Relaxed structures from a DFT study of a Ge vacancy near the interface of pseudomorphic Si0.75Ge0.25 on Si(001)

They can include metastable forms and reference structures, such as a clean host or a free molecule. Learned potentials proposed many of the starting structures, and made any amorphous part.

A periodic cell (Ge29Si210, charge +2), relaxed in r2SCAN:
239
Lattice="12.174 0 0 0 12.174 0 0 0 32.9198" pbc="T T T"
Si 7.917 0.6 0.694
Si 11.566 1.854 0.698
Si 3.039 3.032 0.716
Si 6.681 4.286 0.696
Ge 10.345 5.475 0.718
Si 1.83 6.685 0.713
Si 5.471 7.926 0.71
Ge 9.123 9.135 0.717
Ge 0.632 10.309 0.695
Si 4.271 11.566 0.719
Ge 0.014 0.024 2.092
Si 3.659 1.215 2.087
Ge 7.31 2.443 2.091
Si 10.969 3.634 2.111
Si 2.407 4.852 2.067
Si 6.106 6.109 2.062
Si 9.752 7.309 2.123
Si 1.232 8.48 2.113
Si 4.859 9.739 2.092
Si 8.475 10.977 2.093
Ge 4.25 5.496 3.444
Si 7.914 6.709 3.444
Si 1.865 0.607 3.474
Si 5.47 1.794 3.47
Si 9.164 3.029 3.484
Si 0.605 4.275 3.466
Si 11.581 7.894 3.482
Si 3.044 9.133 3.473
Si 6.674 10.351 3.467
Ge 10.31 11.566 3.502
Si 7.297 8.516 4.8
Si 10.973 9.708 4.838
Si 2.466 10.969 4.833
Si 6.088 12.172 4.85
Si 9.722 1.241 4.899
Ge 1.211 2.433 4.874
Ge 4.87 3.627 4.881
Ge 8.534 4.879 4.862
Si 0.006 6.079 4.864
Si 3.616 7.317 4.851
Si 7.89 0.637 6.229
Si 1.826 6.68 6.234
Ge 5.487 7.877 6.218
Ge 9.135 9.078 6.216
Ge 0.62 10.363 6.232
Si 4.261 11.605 6.213
Si 11.536 1.824 6.274
Si 3.033 3.045 6.287
Si 6.708 4.251 6.269
Si 10.386 5.466 6.26
Si 12.172 0.024 7.647
Si 3.657 1.22 7.625
Si 7.304 2.437 7.624
Si 10.96 3.649 7.644
Si 2.433 4.874 7.629
Si 6.092 6.049 7.641
Si 9.725 7.249 7.634
Si 1.21 8.495 7.599
Ge 4.881 9.774 7.617
Ge 8.531 10.975 7.627
Si 1.833 0.625 8.991
Si 5.479 1.849 8.983
Si 9.127 3.028 8.998
Si 0.618 4.26 9.003
Si 4.265 5.442 8.994
Si 7.919 6.641 8.999
Ge 11.56 7.913 9.022
Ge 3.005 9.127 9.023
Si 6.704 10.35 9.02
Si 10.375 11.569 9.029
Ge 6.105 0.033 10.396
Si 9.721 1.208 10.365
Si 1.254 2.447 10.362
Si 4.879 3.645 10.379
Si 8.506 4.826 10.381
Si 0.035 6.062 10.399
Ge 3.657 7.247 10.438
Ge 7.317 8.499 10.39
Si 10.952 9.764 10.428
Si 2.374 10.987 10.385
Ge 11.584 1.789 11.733
Si 3.054 3.057 11.748
Si 7.951 0.621 11.793
Si 6.692 4.255 11.76
Ge 10.353 5.489 11.768
Si 1.798 6.647 11.828
Si 5.498 7.874 11.803
Si 9.143 9.147 11.79
Si 0.617 10.338 11.783
Ge 4.202 11.577 11.785
Si 7.325 2.45 13.125
Si 1.243 8.518 13.142
Si 3.591 1.277 13.176
Ge 11.009 3.61 13.232
Si 2.453 4.815 13.195
Si 6.101 6.065 13.161
Si 9.705 7.314 13.155
Ge 4.879 9.721 13.192
Si 8.529 10.961 13.156
Si 0.003 12.156 13.175
Si 1.777 0.681 14.534
Ge 5.477 1.844 14.527
Si 9.098 3.062 14.538
Si 4.263 5.505 14.526
Si 7.905 6.697 14.535
Ge 11.571 7.891 14.512
Si 10.363 11.522 14.514
Si 0.732 4.069 14.635
Si 3.01 9.154 14.551
Si 6.734 10.361 14.553
Ge 9.784 1.22 15.89
Si 4.802 3.682 15.907
Si 8.487 4.871 15.905
Ge 0.04 5.975 15.94
Si 3.645 7.328 15.908
Si 7.314 8.525 15.902
Si 10.963 9.736 15.928
Si 2.417 11.031 15.904
Si 6.11 12.172 15.913
Si 7.914 0.607 17.305
Si 11.63 1.85 17.284
Si 2.965 3.068 17.251
Si 6.656 4.269 17.279
Si 10.306 5.461 17.291
Si 1.857 6.711 17.304
Si 5.479 7.93 17.26
Si 9.133 9.127 17.273
Si 0.618 10.358 17.269
Si 4.268 11.578 17.264
Si 0.043 0.016 18.625
Si 3.616 1.236 18.594
Si 7.297 2.447 18.628
Si 10.982 3.661 18.634
Si 2.415 4.873 18.644
Si 6.076 6.103 18.631
Si 9.739 7.309 18.639
Si 1.223 8.538 18.642
Si 4.868 9.749 18.629
Si 8.529 10.953 18.641
Si 1.84 0.617 20.013
Si 5.462 1.847 19.982
Si 9.13 3.032 19.993
Si 0.606 4.278 20.023
Si 4.271 5.475 20.001
Si 7.91 6.703 19.996
Si 11.568 7.921 19.995
Si 3.049 9.141 20
Si 6.691 10.353 19.997
Si 10.35 11.588 19.987
Si 6.075 0.01 21.344
Si 8.529 4.877 21.349
Si 10.968 9.754 21.35
Si 9.742 1.223 21.362
Si 1.218 2.443 21.368
Si 4.867 3.656 21.363
Si 12.171 6.106 21.373
Si 3.644 7.308 21.356
Si 7.302 8.528 21.359
Si 2.443 10.961 21.369
Si 7.904 0.617 22.715
Si 11.566 1.834 22.728
Si 3.043 3.05 22.73
Si 6.705 4.26 22.718
Si 10.346 5.487 22.724
Si 1.828 6.705 22.729
Si 5.478 7.912 22.718
Si 9.132 9.145 22.712
Si 0.611 10.357 22.723
Si 4.264 11.573 22.726
Si 12.172 0.007 24.087
Si 3.653 1.224 24.088
Si 7.306 2.438 24.084
Si 10.955 3.661 24.087
Si 2.435 4.877 24.088
Si 6.089 6.09 24.079
Si 9.738 7.316 24.079
Si 1.217 8.531 24.087
Si 4.87 9.742 24.081
Si 8.518 10.964 24.079
Si 1.825 0.616 25.448
Si 5.479 1.83 25.447
Si 9.131 3.046 25.448
Si 0.609 4.268 25.449
Si 4.265 5.481 25.445
Si 7.916 6.702 25.442
Si 11.565 7.919 25.446
Si 3.044 9.138 25.445
Si 6.695 10.349 25.443
Si 10.344 11.573 25.446
Si 6.084 0.002 26.806
Si 9.738 1.223 26.813
Si 1.218 2.442 26.81
Si 4.871 3.656 26.807
Si 8.52 4.873 26.806
Si 12.172 6.094 26.81
Si 3.654 7.31 26.803
Si 7.305 8.525 26.806
Si 10.954 9.745 26.807
Si 2.436 10.964 26.808
Si 7.909 0.61 28.169
Si 11.567 1.833 28.173
Si 3.047 3.049 28.17
Si 6.695 4.263 28.17
Si 10.346 5.478 28.169
Si 1.829 6.702 28.166
Si 5.479 7.914 28.164
Si 9.13 9.135 28.171
Si 0.61 10.353 28.166
Si 4.26 11.57 28.172
Si 0.005 0.004 29.53
Si 3.653 1.225 29.535
Si 7.299 2.435 29.534
Si 10.956 3.657 29.539
Si 2.437 4.877 29.529
Si 6.08 6.088 29.529
Si 9.734 7.304 29.527
Si 1.221 8.528 29.529
Si 4.873 9.739 29.524
Si 8.521 10.962 29.534
Si 1.829 0.612 30.896
Si 5.476 1.83 30.904
Si 9.126 3.041 30.895
Si 0.617 4.266 30.893
Si 4.257 5.482 30.9
Si 7.904 6.698 30.887
Si 11.565 7.91 30.88
Si 3.054 9.128 30.89
Si 6.692 10.351 30.892
Si 10.353 11.575 30.889
Si 8.495 4.867 32.242
Si 0.019 6.099 32.248
Si 7.276 8.517 32.246
Si 10.954 9.737 32.225
Si 2.474 10.962 32.244
Si 6.087 0 32.263
Si 9.743 1.22 32.264
Si 1.22 2.439 32.258
Si 4.857 3.656 32.268
Si 3.65 7.306 32.269

A periodic cell (Ge29Si210, charge +2), relaxed in HSE06:
239
Lattice="12.174 0 0 0 12.174 0 0 0 32.9198" pbc="T T T"
Si 7.915 0.599 0.686
Si 11.564 1.855 0.691
Si 3.037 3.031 0.71
Si 6.678 4.288 0.689
Ge 10.343 5.474 0.713
Si 1.828 6.684 0.707
Si 5.468 7.927 0.704
Ge 9.12 9.135 0.712
Ge 0.631 10.306 0.689
Si 4.27 11.565 0.714
Ge 0.013 0.024 2.086
Si 3.659 1.214 2.08
Ge 7.309 2.444 2.084
Si 10.969 3.633 2.106
Si 2.404 4.85 2.059
Si 6.106 6.111 2.053
Si 9.751 7.309 2.12
Si 1.231 8.477 2.11
Si 4.856 9.738 2.087
Si 8.47 10.979 2.088
Ge 4.248 5.496 3.437
Si 7.911 6.71 3.437
Si 1.865 0.608 3.468
Si 5.468 1.793 3.464
Si 9.165 3.029 3.479
Si 0.603 4.276 3.46
Si 11.581 7.893 3.478
Si 3.042 9.133 3.468
Si 6.67 10.352 3.462
Ge 10.306 11.568 3.498
Si 3.612 7.317 4.846
Si 7.295 8.516 4.791
Si 10.972 9.707 4.833
Si 2.468 10.97 4.826
Si 6.087 12.172 4.844
Si 9.72 1.243 4.896
Ge 1.209 2.433 4.869
Ge 4.868 3.626 4.877
Ge 8.534 4.881 4.857
Si 0.005 6.078 4.859
Si 7.886 0.64 6.224
Si 1.823 6.68 6.229
Ge 5.485 7.876 6.212
Ge 9.132 9.076 6.21
Ge 0.62 10.365 6.227
Si 4.259 11.609 6.207
Si 11.533 1.825 6.272
Si 3.031 3.046 6.285
Si 6.707 4.251 6.266
Si 10.386 5.466 6.257
Si 12.171 0.026 7.645
Si 3.656 1.221 7.621
Si 7.303 2.438 7.62
Si 10.959 3.649 7.641
Si 2.431 4.875 7.625
Si 6.09 6.046 7.637
Si 9.723 7.246 7.631
Si 1.208 8.494 7.592
Ge 4.88 9.777 7.611
Ge 8.531 10.977 7.621
Si 1.832 0.628 8.986
Si 5.477 1.852 8.978
Si 9.125 3.028 8.994
Si 0.617 4.262 8.999
Si 4.263 5.441 8.989
Si 7.917 6.638 8.994
Ge 11.558 7.916 9.019
Ge 3.002 9.127 9.019
Si 6.703 10.353 9.017
Si 10.376 11.57 9.026
Ge 6.106 0.037 10.393
Si 9.72 1.207 10.36
Si 1.256 2.45 10.356
Si 4.878 3.646 10.375
Si 8.503 4.825 10.376
Si 0.036 6.064 10.395
Ge 3.657 7.244 10.434
Ge 7.317 8.497 10.384
Si 10.95 9.768 10.429
Si 2.369 10.989 10.38
Ge 11.585 1.79 11.727
Si 3.052 3.061 11.743
Si 7.954 0.622 11.792
Si 6.689 4.256 11.756
Ge 10.35 5.495 11.763
Si 1.795 6.648 11.826
Si 5.5 7.871 11.802
Si 9.14 9.149 11.787
Si 0.619 10.339 11.783
Ge 4.199 11.572 11.782
Si 7.327 2.453 13.118
Si 1.243 8.518 13.139
Si 3.604 1.286 13.168
Ge 10.997 3.608 13.226
Si 2.46 4.819 13.191
Si 6.102 6.064 13.159
Si 9.699 7.319 13.154
Ge 4.881 9.717 13.194
Si 8.527 10.96 13.153
Si 12.166 12.156 13.175
Si 1.81 0.616 14.509
Ge 5.487 1.84 14.527
Si 9.088 3.07 14.539
Si 4.264 5.51 14.525
Si 7.903 6.699 14.536
Ge 11.567 7.9 14.509
Si 10.357 11.516 14.516
Si 0.711 4.124 14.614
Si 3.011 9.143 14.55
Si 6.736 10.359 14.556
Ge 9.758 1.215 15.879
Si 4.821 3.688 15.896
Si 8.484 4.876 15.908
Si 3.647 7.324 15.914
Si 7.313 8.523 15.906
Si 10.958 9.736 15.934
Si 2.425 11.004 15.924
Si 6.109 12.165 15.918
Ge 0.032 5.997 15.957
Si 7.904 0.602 17.317
Si 11.564 1.829 17.319
Si 3.023 3.074 17.28
Si 6.66 4.271 17.287
Si 10.296 5.466 17.297
Si 1.859 6.717 17.312
Si 5.48 7.928 17.265
Si 9.13 9.126 17.279
Si 0.613 10.352 17.276
Si 4.274 11.566 17.271
Si 0.043 0.004 18.637
Si 3.618 1.216 18.605
Si 7.293 2.446 18.634
Si 10.975 3.674 18.645
Si 2.405 4.877 18.65
Si 6.076 6.103 18.636
Si 9.735 7.311 18.648
Si 4.869 9.741 18.639
Si 8.524 10.948 18.648
Si 1.222 8.537 18.653
Si 1.837 0.615 20.022
Si 5.462 1.846 19.988
Si 9.124 3.028 20.001
Si 0.603 4.274 20.031
Si 4.27 5.47 20.003
Si 7.907 6.703 20.003
Si 11.566 7.919 20.002
Si 3.048 9.14 20.008
Si 6.69 10.349 20.006
Si 10.343 11.585 19.994
Si 6.072 0.007 21.349
Si 9.739 1.22 21.369
Si 1.216 2.441 21.374
Si 4.865 3.654 21.369
Si 8.528 4.876 21.354
Si 12.17 6.105 21.379
Si 3.641 7.304 21.36
Si 7.3 8.525 21.367
Si 10.966 9.751 21.356
Si 2.441 10.958 21.375
Si 7.9 0.614 22.718
Si 11.563 1.832 22.732
Si 3.041 3.049 22.733
Si 6.703 4.258 22.721
Si 10.345 5.485 22.728
Si 1.826 6.703 22.733
Si 5.475 7.909 22.721
Si 9.13 9.143 22.717
Si 0.608 10.355 22.728
Si 4.262 11.572 22.731
Si 12.171 0.005 24.09
Si 3.651 1.222 24.091
Si 7.304 2.436 24.086
Si 10.954 3.659 24.09
Si 2.433 4.875 24.091
Si 6.088 6.087 24.081
Si 9.738 7.314 24.082
Si 1.216 8.53 24.089
Si 4.868 9.739 24.083
Si 8.515 10.962 24.082
Si 1.823 0.615 25.45
Si 5.477 1.829 25.447
Si 9.129 3.045 25.448
Si 4.263 5.48 25.445
Si 7.914 6.7 25.443
Si 11.563 7.918 25.447
Si 3.042 9.137 25.446
Si 6.693 10.347 25.444
Si 10.342 11.572 25.447
Si 0.607 4.267 25.45
Si 6.083 0 26.805
Si 9.737 1.221 26.813
Si 1.216 2.441 26.811
Si 4.87 3.655 26.807
Si 8.518 4.871 26.806
Si 12.171 6.092 26.81
Si 3.652 7.309 26.802
Si 7.305 8.523 26.806
Si 10.952 9.744 26.806
Si 2.434 10.963 26.807
Si 7.907 0.609 28.167
Si 11.566 1.832 28.172
Si 3.045 3.048 28.168
Si 6.692 4.261 28.168
Si 10.344 5.477 28.167
Si 1.828 6.701 28.164
Si 5.478 7.913 28.162
Si 9.129 9.134 28.169
Si 0.608 10.352 28.165
Si 4.258 11.57 28.17
Si 0.004 0.004 29.527
Si 3.652 1.224 29.532
Si 7.297 2.433 29.53
Si 10.954 3.656 29.537
Si 2.436 4.876 29.526
Si 6.077 6.087 29.526
Si 9.732 7.303 29.523
Si 1.22 8.527 29.525
Si 4.872 9.738 29.52
Si 8.519 10.961 29.53
Si 1.828 0.611 30.892
Si 5.474 1.829 30.901
Si 9.123 3.04 30.89
Si 0.616 4.266 30.889
Si 4.255 5.482 30.897
Si 7.901 6.697 30.881
Si 11.563 7.909 30.874
Si 3.053 9.127 30.886
Si 6.69 10.351 30.886
Si 10.351 11.575 30.884
Si 8.492 4.867 32.236
Si 0.019 6.099 32.243
Si 7.273 8.516 32.24
Si 10.953 9.735 32.217
Si 2.475 10.962 32.237
Si 9.742 1.219 32.258
Si 1.219 2.439 32.252
Si 4.855 3.655 32.263
Si 3.648 7.306 32.264
Si 6.086 12.172 32.257

A periodic cell (Ge29Si210, charge +1, net moment 1 μB), relaxed in HSE06:
239
Lattice="12.174 0 0 0 12.174 0 0 0 32.9198" pbc="T T T"
Si 7.915 0.6 0.686
Si 11.564 1.855 0.692
Si 3.036 3.031 0.711
Si 6.678 4.287 0.689
Ge 10.342 5.474 0.713
Si 1.828 6.684 0.708
Si 5.468 7.926 0.705
Ge 9.12 9.135 0.712
Ge 0.631 10.306 0.69
Si 4.27 11.565 0.715
Ge 0.017 0.024 2.087
Si 3.661 1.215 2.082
Ge 7.311 2.444 2.085
Si 10.971 3.633 2.107
Si 2.405 4.851 2.06
Si 6.107 6.111 2.054
Si 9.753 7.31 2.12
Si 1.233 8.477 2.111
Si 4.858 9.738 2.088
Si 8.473 10.98 2.088
Ge 4.249 5.498 3.438
Si 7.913 6.711 3.436
Si 1.869 0.609 3.471
Si 5.471 1.794 3.465
Si 9.167 3.031 3.481
Si 0.604 4.277 3.463
Si 11.583 7.894 3.479
Si 3.044 9.134 3.469
Si 6.673 10.354 3.461
Ge 10.31 11.567 3.499
Si 6.09 -0.001 4.844
Si 3.616 7.32 4.848
Si 7.3 8.518 4.79
Si 10.977 9.707 4.835
Si 2.472 10.972 4.829
Si 9.726 1.244 4.896
Ge 1.213 2.435 4.872
Ge 4.871 3.628 4.878
Ge 8.539 4.884 4.858
Si 0.009 6.08 4.862
Si 7.894 0.639 6.222
Si 1.827 6.684 6.231
Ge 5.491 7.884 6.212
Ge 9.137 9.075 6.21
Ge 0.625 10.366 6.229
Si 4.266 11.609 6.21
Si 11.537 1.827 6.276
Si 3.035 3.048 6.289
Si 6.711 4.256 6.264
Si 10.389 5.471 6.261
Si 0.002 0.028 7.646
Si 3.662 1.222 7.622
Si 7.311 2.44 7.61
Si 10.965 3.655 7.643
Si 2.438 4.879 7.627
Si 6.101 6.056 7.635
Si 9.732 7.252 7.639
Si 1.214 8.497 7.597
Ge 4.884 9.778 7.618
Ge 8.535 10.973 7.62
Si 1.838 0.628 8.99
Si 5.492 1.851 8.97
Si 9.126 3.034 8.989
Si 0.624 4.269 9.003
Si 4.276 5.452 8.984
Si 7.924 6.643 9.002
Ge 11.566 7.924 9.03
Ge 3.007 9.13 9.027
Si 6.711 10.355 9.023
Si 10.378 11.568 9.024
Si 9.711 1.206 10.344
Ge 6.107 0.037 10.396
Si 1.263 2.454 10.354
Si 4.903 3.653 10.352
Si 8.518 4.83 10.382
Si 0.044 6.072 10.401
Ge 3.661 7.245 10.44
Ge 7.325 8.503 10.398
Si 10.963 9.78 10.441
Si 2.373 10.989 10.386
Ge 11.573 1.78 11.704
Si 3.086 3.075 11.71
Si 7.957 0.623 11.792
Si 6.701 4.26 11.756
Ge 10.369 5.48 11.776
Si 1.806 6.647 11.838
Si 5.499 7.883 11.813
Si 9.154 9.15 11.802
Si 0.623 10.36 11.806
Ge 4.199 11.594 11.787
Si 3.586 1.301 13.148
Si 7.34 2.456 13.123
Si 1.246 8.524 13.146
Si 0.018 0.017 13.183
Ge 11.023 3.593 13.219
Si 2.453 4.798 13.175
Si 6.104 6.068 13.161
Si 9.718 7.312 13.159
Ge 4.872 9.734 13.199
Si 8.542 10.968 13.162
Si 1.711 0.984 14.541
Ge 5.478 1.848 14.51
Si 9.118 3.043 14.543
Si 4.246 5.538 14.513
Si 7.912 6.692 14.534
Ge 11.605 7.809 14.532
Si 10.383 11.514 14.521
Si 0.841 3.788 14.6
Si 2.976 9.244 14.567
Si 6.737 10.369 14.556
Si 6.098 0.005 15.919
Ge 9.78 1.201 15.916
Si 4.833 3.711 15.88
Si 8.503 4.861 15.9
Ge 0.093 5.812 15.909
Si 3.628 7.374 15.896
Si 7.316 8.524 15.9
Si 10.976 9.7 15.92
Si 2.355 11.182 15.88
Si 4.242 11.585 17.245
Si 7.904 0.599 17.307
Si 11.614 1.844 17.335
Si 6.674 4.27 17.285
Si 10.329 5.425 17.285
Si 1.851 6.699 17.282
Si 5.472 7.935 17.252
Si 9.136 9.121 17.271
Si 0.607 10.389 17.262
Si 3.13 3.109 17.37
Si 3.622 1.202 18.636
Si 7.289 2.439 18.637
Si 6.072 6.106 18.624
Si 9.748 7.291 18.62
Si 1.211 8.541 18.612
Si 4.848 9.752 18.616
Si 8.516 10.942 18.644
Si 12.168 0.001 18.659
Si 10.94 3.641 18.672
Si 2.4 4.898 18.671
Si 1.812 0.605 20.021
Si 5.468 1.844 20.003
Si 9.107 3.032 20.023
Si 0.584 4.268 20.03
Si 4.277 5.474 20.012
Si 7.912 6.696 19.986
Si 11.563 7.921 19.984
Si 3.033 9.132 19.986
Si 6.676 10.347 19.989
Si 10.328 11.566 20.012
Si 9.721 1.211 21.375
Si 1.207 2.437 21.375
Si 4.86 3.653 21.375
Si 8.506 4.876 21.362
Si 12.163 6.106 21.369
Si 3.635 7.309 21.357
Si 7.292 8.521 21.35
Si 10.947 9.736 21.36
Si 2.429 10.948 21.367
Si 6.069 12.17 21.354
Si 7.893 0.606 22.727
Si 11.551 1.827 22.73
Si 3.032 3.045 22.733
Si 6.691 4.262 22.733
Si 10.335 5.486 22.723
Si 1.817 6.701 22.728
Si 5.471 7.908 22.716
Si 9.116 9.13 22.718
Si 0.597 10.347 22.723
Si 4.252 11.563 22.725
Si 12.164 -0.001 24.086
Si 3.644 1.216 24.087
Si 7.294 2.432 24.089
Si 10.945 3.658 24.084
Si 2.425 4.874 24.088
Si 6.075 6.089 24.087
Si 9.725 7.307 24.085
Si 1.208 8.526 24.088
Si 4.863 9.736 24.081
Si 8.509 10.953 24.085
Si 1.816 0.61 25.446
Si 5.468 1.824 25.447
Si 9.123 3.042 25.447
Si 0.598 4.264 25.447
Si 4.252 5.479 25.448
Si 7.904 6.695 25.447
Si 11.554 7.914 25.445
Si 3.037 9.133 25.444
Si 6.686 10.342 25.446
Si 10.337 11.566 25.446
Si 9.733 1.218 26.81
Si 1.21 2.438 26.807
Si 4.862 3.651 26.806
Si 8.511 4.866 26.807
Si 12.164 6.089 26.809
Si 3.644 7.307 26.804
Si 7.298 8.52 26.808
Si 10.949 9.74 26.807
Si 2.43 10.96 26.805
Si 6.078 12.171 26.806
Si 7.903 0.607 28.166
Si 11.561 1.829 28.17
Si 3.038 3.045 28.167
Si 6.686 4.257 28.169
Si 10.338 5.474 28.167
Si 1.82 6.699 28.165
Si 5.472 7.909 28.163
Si 9.124 9.132 28.169
Si 0.605 10.349 28.164
Si 4.253 11.567 28.17
Si 0.002 0.002 29.526
Si 3.648 1.222 29.532
Si 7.294 2.43 29.531
Si 10.951 3.653 29.536
Si 2.432 4.874 29.526
Si 6.074 6.083 29.526
Si 9.729 7.3 29.524
Si 1.216 8.526 29.526
Si 4.868 9.736 29.521
Si 8.517 10.96 29.53
Si 1.825 0.609 30.892
Si 5.471 1.827 30.901
Si 9.12 3.038 30.89
Si 0.612 4.264 30.889
Si 4.251 5.479 30.897
Si 7.898 6.695 30.881
Si 11.56 7.907 30.874
Si 3.051 9.125 30.886
Si 6.688 10.35 30.887
Si 10.349 11.574 30.883
Si 8.492 4.866 32.236
Si 0.017 6.098 32.243
Si 7.272 8.515 32.24
Si 10.952 9.735 32.218
Si 2.474 10.961 32.238
Si 9.742 1.219 32.258
Si 1.219 2.438 32.253
Si 4.854 3.654 32.263
Si 3.647 7.305 32.265
Si 6.085 12.171 32.258

A periodic cell (Ge29Si210, charge -1, net moment 1 μB), relaxed in HSE06:
239
Lattice="12.174 0 0 0 12.174 0 0 0 32.9198" pbc="T T T"
Si 7.912 0.608 0.681
Si 11.562 1.863 0.688
Si 3.034 3.04 0.707
Si 6.676 4.296 0.684
Ge 10.34 5.482 0.711
Si 1.825 6.691 0.704
Si 5.465 7.934 0.7
Ge 9.117 9.143 0.709
Ge 0.627 10.315 0.685
Si 4.267 11.573 0.71
Ge 0.012 0.033 2.086
Si 3.658 1.223 2.077
Ge 7.308 2.452 2.081
Si 10.967 3.639 2.105
Si 2.402 4.858 2.059
Si 6.102 6.118 2.051
Si 9.748 7.318 2.119
Si 1.226 8.486 2.107
Si 4.852 9.746 2.083
Si 8.468 10.988 2.084
Ge 4.245 5.506 3.439
Si 7.907 6.719 3.436
Si 1.865 0.619 3.468
Si 5.467 1.803 3.462
Si 9.162 3.037 3.479
Si 0.6 4.284 3.462
Si 11.577 7.902 3.478
Si 3.036 9.144 3.465
Si 6.666 10.361 3.457
Ge 10.303 11.576 3.498
Si 6.086 0.008 4.839
Si 3.607 7.33 4.844
Si 7.291 8.527 4.789
Si 10.968 9.716 4.833
Si 2.467 10.982 4.827
Si 9.717 1.251 4.899
Ge 1.206 2.441 4.875
Ge 4.864 3.632 4.88
Ge 8.532 4.889 4.857
Si 0.002 6.087 4.861
Si 7.883 0.644 6.226
Si 1.82 6.691 6.231
Ge 5.477 7.896 6.21
Ge 9.126 9.091 6.211
Ge 0.618 10.377 6.225
Si 4.263 11.621 6.207
Si 11.529 1.834 6.279
Si 3.027 3.054 6.294
Si 6.705 4.26 6.266
Si 10.381 5.477 6.261
Si 3.654 1.225 7.628
Si 7.296 2.442 7.619
Si 10.954 3.661 7.646
Si 2.425 4.885 7.629
Si 6.084 6.063 7.627
Si 9.72 7.263 7.63
Si 1.207 8.51 7.59
Ge 4.882 9.795 7.618
Ge 8.534 10.987 7.634
Si 12.169 0.034 7.651
Si 1.829 0.632 8.997
Si 5.474 1.86 8.987
Si 9.112 3.036 8.993
Si 0.611 4.276 9.009
Si 4.267 5.451 8.986
Si 7.905 6.653 8.986
Ge 11.555 7.935 9.014
Ge 3.002 9.148 9.018
Si 6.708 10.365 9.035
Si 10.374 11.592 9.043
Ge 6.104 0.045 10.411
Si 9.732 1.237 10.377
Si 1.242 2.45 10.359
Si 4.862 3.655 10.381
Si 8.486 4.843 10.359
Si 0.008 6.089 10.389
Ge 3.651 7.259 10.419
Ge 7.321 8.501 10.406
Si 10.956 9.783 10.437
Si 2.365 10.991 10.396
Si 3.023 3.108 11.747
Si 7.961 0.641 11.802
Ge 11.565 1.873 11.769
Si 6.684 4.261 11.755
Ge 10.336 5.432 11.752
Si 1.803 6.642 11.802
Si 5.485 7.874 11.812
Si 9.158 9.142 11.812
Si 0.604 10.361 11.816
Ge 4.19 11.615 11.8
Si 7.384 2.487 13.139
Si 9.716 7.274 13.141
Si 1.23 8.495 13.133
Si 0.013 0.028 13.172
Si 3.582 1.32 13.16
Si 2.247 4.799 13.185
Si 6.049 6.049 13.171
Ge 4.862 9.729 13.194
Si 8.544 10.969 13.161
Ge 11.325 3.789 13.311
Ge 5.49 1.883 14.514
Si 9.245 3.101 14.469
Si 4.143 5.484 14.483
Si 7.897 6.672 14.522
Ge 11.635 7.665 14.536
Si 10.393 11.492 14.521
Si 1.728 0.887 14.557
Si 2.973 9.192 14.56
Si 6.732 10.367 14.551
Si 6.081 0.009 15.904
Ge 9.753 1.216 15.883
Si 1.086 2.868 15.934
Si 4.833 3.729 15.91
Si 8.535 4.848 15.888
Ge 0.173 5.564 15.928
Si 3.619 7.329 15.888
Si 7.314 8.511 15.886
Si 10.994 9.63 15.893
Si 2.371 11.11 15.87
Si 6.69 4.282 17.248
Si 5.469 7.922 17.236
Si 0.604 10.366 17.247
Si 4.233 11.591 17.242
Si 7.893 0.611 17.275
Si 11.579 1.893 17.289
Si 3.018 3.107 17.279
Si 10.344 5.416 17.289
Si 1.856 6.656 17.295
Si 9.142 9.111 17.253
Si 0 0.022 18.611
Si 3.629 1.243 18.608
Si 7.285 2.449 18.621
Si 6.093 6.105 18.619
Si 9.761 7.291 18.613
Si 1.216 8.524 18.601
Si 4.853 9.751 18.598
Si 8.521 10.95 18.612
Si 10.908 3.639 18.701
Si 2.478 4.893 18.701
Si 1.82 0.617 19.983
Si 5.459 1.84 19.978
Si 9.086 3.035 20.031
Si 0.604 4.274 20.003
Si 4.3 5.495 20.031
Si 7.923 6.703 19.977
Si 11.572 7.923 19.979
Si 3.04 9.131 19.973
Si 6.685 10.351 19.967
Si 10.341 11.582 19.973
Si 6.078 0.005 21.333
Si 7.302 8.531 21.338
Si 10.955 9.753 21.336
Si 2.432 10.96 21.339
Si 9.721 1.209 21.365
Si 1.211 2.441 21.353
Si 4.88 3.655 21.37
Si 8.505 4.883 21.364
Si 0 6.102 21.356
Si 3.658 7.325 21.36
Si 7.896 0.603 22.717
Si 11.556 1.831 22.712
Si 3.039 3.051 22.714
Si 6.695 4.267 22.735
Si 10.343 5.49 22.712
Si 1.827 6.709 22.715
Si 5.483 7.928 22.716
Si 9.127 9.143 22.701
Si 0.605 10.357 22.703
Si 4.257 11.571 22.703
Si 12.169 0.006 24.072
Si 3.649 1.222 24.07
Si 7.305 2.435 24.081
Si 10.951 3.661 24.072
Si 2.431 4.879 24.074
Si 6.08 6.099 24.081
Si 9.733 7.317 24.069
Si 1.213 8.535 24.073
Si 4.87 9.752 24.074
Si 8.514 10.958 24.078
Si 1.822 0.617 25.433
Si 5.473 1.83 25.435
Si 9.13 3.047 25.439
Si 0.604 4.271 25.434
Si 4.254 5.488 25.438
Si 7.911 6.705 25.436
Si 11.559 7.924 25.433
Si 3.04 9.143 25.432
Si 6.691 10.354 25.442
Si 10.343 11.573 25.435
Si 6.082 0.007 26.8
Si 9.739 1.224 26.803
Si 1.215 2.445 26.796
Si 4.865 3.658 26.794
Si 8.516 4.874 26.796
Si 12.167 6.096 26.796
Si 3.645 7.315 26.794
Si 7.301 8.527 26.8
Si 10.952 9.748 26.798
Si 2.432 10.968 26.796
Si 7.907 0.617 28.16
Si 11.566 1.837 28.162
Si 3.042 3.053 28.158
Si 6.689 4.265 28.159
Si 10.341 5.482 28.158
Si 1.821 6.707 28.156
Si 5.473 7.917 28.154
Si 9.126 9.14 28.161
Si 0.607 10.357 28.156
Si 4.255 11.574 28.162
Si 0.003 0.009 29.519
Si 3.649 1.229 29.524
Si 7.296 2.44 29.524
Si 10.953 3.661 29.528
Si 2.432 4.881 29.517
Si 6.074 6.09 29.518
Si 9.729 7.308 29.516
Si 1.217 8.533 29.519
Si 4.868 9.742 29.513
Si 8.518 10.968 29.523
Si 1.825 0.618 30.886
Si 5.471 1.835 30.894
Si 9.121 3.048 30.884
Si 0.613 4.273 30.883
Si 4.251 5.487 30.89
Si 7.898 6.704 30.874
Si 11.559 7.915 30.869
Si 3.05 9.133 30.88
Si 6.687 10.357 30.88
Si 10.349 11.582 30.877
Si 1.217 2.446 32.248
Si 8.491 4.874 32.231
Si 0.016 6.106 32.239
Si 7.27 8.522 32.234
Si 10.95 9.743 32.212
Si 2.472 10.968 32.233
Si 6.083 0.005 32.251
Si 9.741 1.227 32.253
Si 4.852 3.662 32.258
Si 3.645 7.312 32.26
